Relaxed structures: P213 CoSi(110) on P63/mmc BN(0001)

2 cells of CoSi(110) on 10 of BN(0001), with [001] along [1-100]; the film is strained by +1.1% and −0.9% in the plane and +0.1% along its normal. The learned potential PET-MAD placed the film on the substrate, for up to three pairs of terminations. DFT then relaxed up to 6 Å on each side of the interface, with the rest of the substrate held and the rest of the film rigid, and the same atoms of each slab alone.

The interface (60 B, 32 Co, 60 N and 32 Si atoms), relaxed in r2SCAN+rVV10:
184
Lattice="0 4.3341 0 -12.5114 0 0 0 0 44.8" pbc="T T F"
N -11.244 0.723 6.655
N -8.742 0.723 6.655
N -6.239 0.723 6.655
N -3.737 0.723 6.655
N -1.235 0.723 6.655
B -12.495 1.445 6.656
B -9.992 1.445 6.656
B -7.49 1.445 6.656
B -4.988 1.445 6.656
B -2.486 1.445 6.656
N -12.495 2.89 6.655
N -9.993 2.89 6.655
N -7.49 2.89 6.655
N -4.988 2.89 6.655
N -2.486 2.89 6.655
B -11.244 3.612 6.656
B -8.741 3.612 6.656
B -6.239 3.612 6.656
B -3.737 3.612 6.656
B -1.234 3.612 6.656
B -11.27 0.713 9.979
B -8.768 0.713 9.979
B -6.265 0.713 9.979
B -3.763 0.713 9.979
B -1.261 0.713 9.979
N -10.019 1.436 9.979
N -7.517 1.436 9.979
N -5.014 1.436 9.979
N -2.512 1.436 9.979
N -0.01 1.436 9.979
B -10.019 2.88 9.979
B -7.516 2.88 9.979
B -5.014 2.88 9.979
B -2.512 2.88 9.979
B -0.01 2.88 9.979
N -11.27 3.603 9.979
N -8.768 3.603 9.979
N -6.266 3.603 9.979
N -3.763 3.603 9.979
N -1.261 3.603 9.979
N -11.26 0.722 13.347
N -8.758 0.722 13.347
N -6.256 0.722 13.347
N -3.753 0.722 13.347
N -1.251 0.722 13.347
B -10.009 1.445 13.347
B -7.507 1.445 13.347
B -5.005 1.445 13.347
B -2.502 1.445 13.347
B 0 1.445 13.347
N -10.009 2.889 13.347
N -7.507 2.889 13.347
N -5.005 2.889 13.347
N -2.502 2.889 13.347
N 0 2.889 13.347
B -11.26 3.612 13.347
B -8.758 3.612 13.347
B -6.256 3.612 13.347
B -3.753 3.612 13.347
B -1.251 3.612 13.347
B -11.26 0.722 16.583
B -8.758 0.722 16.583
B -6.256 0.722 16.583
B -3.753 0.722 16.583
B -1.251 0.722 16.583
N -10.009 1.445 16.583
N -7.507 1.445 16.583
N -5.005 1.445 16.583
N -2.502 1.445 16.583
N 0 1.445 16.583
B -10.009 2.889 16.583
B -7.507 2.889 16.583
B -5.005 2.889 16.583
B -2.502 2.889 16.583
B 0 2.889 16.583
N -11.26 3.612 16.583
N -8.758 3.612 16.583
N -6.256 3.612 16.583
N -3.753 3.612 16.583
N -1.251 3.612 16.583
N -11.266 0.729 19.891
N -8.764 0.728 19.895
N -6.261 0.728 19.897
N -3.759 0.728 19.889
N -1.257 0.729 19.887
B -10.015 1.451 19.893
B -7.512 1.451 19.896
B -5.01 1.451 19.893
B -2.508 1.451 19.888
B -0.006 1.451 19.889
N -10.017 2.896 19.892
N -7.514 2.895 19.897
N -5.012 2.896 19.893
N -2.509 2.896 19.887
N -0.007 2.896 19.888
B -11.268 3.618 19.891
B -8.765 3.618 19.895
B -6.263 3.618 19.896
B -3.761 3.618 19.89
B -1.258 3.618 19.888
B -11.249 0.73 23.171
B -8.743 0.73 23.195
B -6.242 0.731 23.228
B -3.74 0.73 23.172
B -1.237 0.731 23.167
N -12.498 1.454 23.175
N -9.995 1.454 23.172
N -7.494 1.454 23.23
N -4.991 1.455 23.205
N -2.489 1.454 23.159
B -12.497 2.899 23.17
B -9.995 2.902 23.179
B -7.493 2.899 23.225
B -4.991 2.901 23.204
B -2.488 2.9 23.165
N -11.246 3.622 23.17
N -8.744 3.621 23.187
N -6.242 3.622 23.232
N -3.74 3.621 23.162
N -1.237 3.621 23.165
Si -9.971 1.61 26.34
Si -3.717 1.609 26.341
Si -7.51 0.706 26.854
Si -1.255 0.704 26.859
Co -9.411 3.795 26.917
Co -3.156 3.794 26.919
Co -7.034 2.83 27.54
Co -0.781 2.829 27.552
Co -11.627 0.709 27.701
Co -5.373 0.709 27.703
Si -11.119 2.923 28.246
Si -4.864 2.923 28.246
Co -9.2 1.618 28.48
Co -2.946 1.617 28.481
Si -8.52 3.732 28.987
Si -2.267 3.733 28.99
Si -6.942 1.555 29.351
Si -0.686 1.554 29.355
Si -10.688 0.738 29.929
Si -4.434 0.738 29.93
Co -6.296 3.779 29.942
Co -0.038 3.78 29.943
Co -10.091 2.857 30.597
Co -3.836 2.857 30.597
Co -8.53 0.707 30.853
Co -2.275 0.707 30.854
Co -12.319 1.614 31.482
Co -6.063 1.614 31.481
Si -7.946 2.913 31.478
Si -1.69 2.913 31.479
Si -11.653 3.731 32.072
Si -5.398 3.731 32.072
Si -10.101 1.561 32.468
Si -3.845 1.561 32.468
Si -7.551 0.744 33.041
Si -1.295 0.744 33.041
Co -9.431 3.779 33.024
Co -3.176 3.779 33.024
Co -6.965 2.866 33.666
Co -0.71 2.866 33.666
Co -11.658 0.693 33.913
Co -5.402 0.693 33.913
Co -9.204 1.613 34.565
Co -2.948 1.613 34.565
Si -11.057 2.911 34.59
Si -4.801 2.911 34.59
Si -8.554 3.725 35.156
Si -2.299 3.725 35.156
Si -6.962 1.562 35.522
Si -0.707 1.562 35.522
Co -6.292 3.782 36.03
Co -0.036 3.782 36.03
Si -10.636 0.754 36.285
Si -4.38 0.754 36.285
Co -10.114 2.884 36.785
Co -3.858 2.884 36.785
Co -8.46 0.677 36.951
Co -2.204 0.677 36.951
Co -12.332 1.632 37.593
Co -6.077 1.632 37.593
Si -7.967 2.878 37.608
Si -1.711 2.878 37.608
Si -11.783 3.776 38.167
Si -5.527 3.776 38.167

The strained slab of P213 CoSi(110) alone (32 Co and 32 Si atoms), relaxed in r2SCAN+rVV10:
64
Lattice="0 4.3341 0 -12.5114 0 0 0 0 25.6" pbc="T T F"
Si -9.955 1.601 6.857
Si -3.699 1.601 6.857
Si -7.498 0.696 7.398
Si -1.242 0.696 7.398
Co -9.399 3.788 7.45
Co -3.144 3.788 7.45
Co -7.022 2.823 8.084
Co -0.766 2.823 8.084
Co -11.613 0.701 8.238
Co -5.358 0.701 8.238
Si -11.105 2.914 8.778
Si -4.849 2.914 8.778
Co -9.19 1.608 9.006
Co -2.934 1.608 9.006
Si -8.512 3.723 9.522
Si -2.256 3.723 9.522
Si -6.928 1.545 9.888
Si -0.673 1.545 9.888
Si -10.676 0.728 10.461
Si -4.42 0.728 10.461
Co -6.282 3.77 10.478
Co -0.027 3.77 10.478
Co -10.078 2.847 11.13
Co -3.823 2.847 11.13
Co -8.518 0.697 11.386
Co -2.262 0.697 11.386
Co -12.306 1.604 12.017
Co -6.05 1.604 12.017
Si -7.934 2.903 12.012
Si -1.678 2.903 12.012
Si -11.64 3.72 12.606
Si -5.384 3.72 12.606
Si -10.087 1.551 13.001
Si -3.832 1.551 13.001
Si -7.538 0.734 13.574
Si -1.282 0.734 13.574
Co -9.418 3.769 13.557
Co -3.162 3.769 13.557
Co -6.952 2.856 14.2
Co -0.696 2.856 14.2
Co -11.644 0.683 14.447
Co -5.389 0.683 14.447
Co -9.19 1.603 15.098
Co -2.934 1.603 15.098
Si -11.044 2.901 15.124
Si -4.788 2.901 15.124
Si -8.541 3.715 15.69
Si -2.285 3.715 15.69
Si -6.949 1.552 16.056
Si -0.693 1.552 16.056
Co -6.278 3.772 16.563
Co -0.023 3.772 16.563
Si -10.622 0.744 16.819
Si -4.367 0.744 16.819
Co -10.1 2.874 17.319
Co -3.845 2.874 17.319
Co -8.447 0.666 17.485
Co -2.191 0.666 17.485
Co -12.319 1.622 18.127
Co -6.063 1.622 18.127
Si -7.954 2.868 18.142
Si -1.698 2.868 18.142
Si -11.77 3.766 18.7
Si -5.514 3.766 18.7
